Relaxed crystal structures

ZnBeBr4 (I222), relaxed in r2SCAN+rVV10:
{"group": "I222", "cell": {"a": 5.593, "b": 10.197, "c": 5.93}, "sites": [["Be", "2a", 0, 0, 0], ["Zn", "2c", 0, 0, 0.5], ["Br", "8k", 0.2247, 0.1217, 0.223]]}

ZnBe3I4Br4 (C2), relaxed in r2SCAN+rVV10:
{"group": "C2", "cell": {"a": 12.821, "b": 5.651, "c": 11.871, "beta": 117.71}, "sites": [["Zn", "2a", 0, 0, 0], ["Be", "4c", 0.0032, -0.0012, 0.2686], ["Be", "2b", 0, 0.0013, 0.5], ["I", "4c", 0.13, 0.231, 0.2093], ["I", "4c", -0.1216, -0.2425, 0.0851], ["Br", "4c", 0.1081, -0.2122, 0.4396], ["Br", "4c", -0.103, 0.2161, 0.3303]]}

ZnBe2I4Br2 (Ibam), relaxed in r2SCAN+rVV10:
{"group": "Ibam", "cell": {"a": 5.939, "b": 11.22, "c": 18.076}, "sites": [["Zn", "4a", 0, 0, 0.25], ["Be", "8h", 0, 0, 0.0764], ["Br", "8j", 0.2034, 0.1076, 0], ["I", "16k", -0.2349, 0.1239, 0.1556]]}

ZnBe2I4Cl2 (Ibam), relaxed in r2SCAN+rVV10:
{"group": "Ibam", "cell": {"a": 6.006, "b": 11.098, "c": 17.726}, "sites": [["Zn", "4a", 0, 0, 0.25], ["Be", "8h", 0, 0, 0.0732], ["Cl", "8j", 0.1833, 0.0999, 0], ["I", "16k", -0.2343, 0.1245, 0.1538]]}

ZnBe2I4Br2 (Ibam), relaxed in rev-vdW-DF2:
{"group": "Ibam", "cell": {"a": 5.906, "b": 11.202, "c": 18.176}, "sites": [["Zn", "4a", 0, 0, 0.25], ["Be", "8h", 0, 0, 0.0763], ["Br", "8j", 0.2054, 0.1081, 0], ["I", "16k", -0.2368, 0.1247, 0.1549]]}

ZnBe2I4Br2 (I-42d), relaxed in r2SCAN+rVV10:
{"group": "I-42d", "cell": {"a": 5.901, "c": 32.05}, "sites": [["Zn", "4a", 0, 0, 0], ["Be", "8c", 0, 0, 0.3393], ["Br", "8d", 0.7053, 0.25, 0.125], ["I", "16e", 0.2596, 0.2434, 0.0476]]}

ZnBe2I4Br2 (P42/m), relaxed in r2SCAN+rVV10:
{"group": "P4_2/m", "cell": {"a": 5.888, "c": 16.661}, "sites": [["Zn", "2e", 0, 0, 0.25], ["Be", "4i", 0.5, 0, 0.0822], ["Br", "4j", 0.7013, 0.211, 0], ["I", "8k", 0.2612, 0.2518, 0.1597]]}

ZnBe2I4Br2 (P-4n2), relaxed in r2SCAN+rVV10:
{"group": "P-4n2", "cell": {"a": 5.881, "c": 16.654}, "sites": [["Zn", "2a", 0, 0, 0], ["Be", "4h", 0.5, 0, 0.1677], ["Br", "4g", 0.7064, 0.2064, 0.25], ["I", "8i", 0.2621, 0.2529, 0.0901]]}
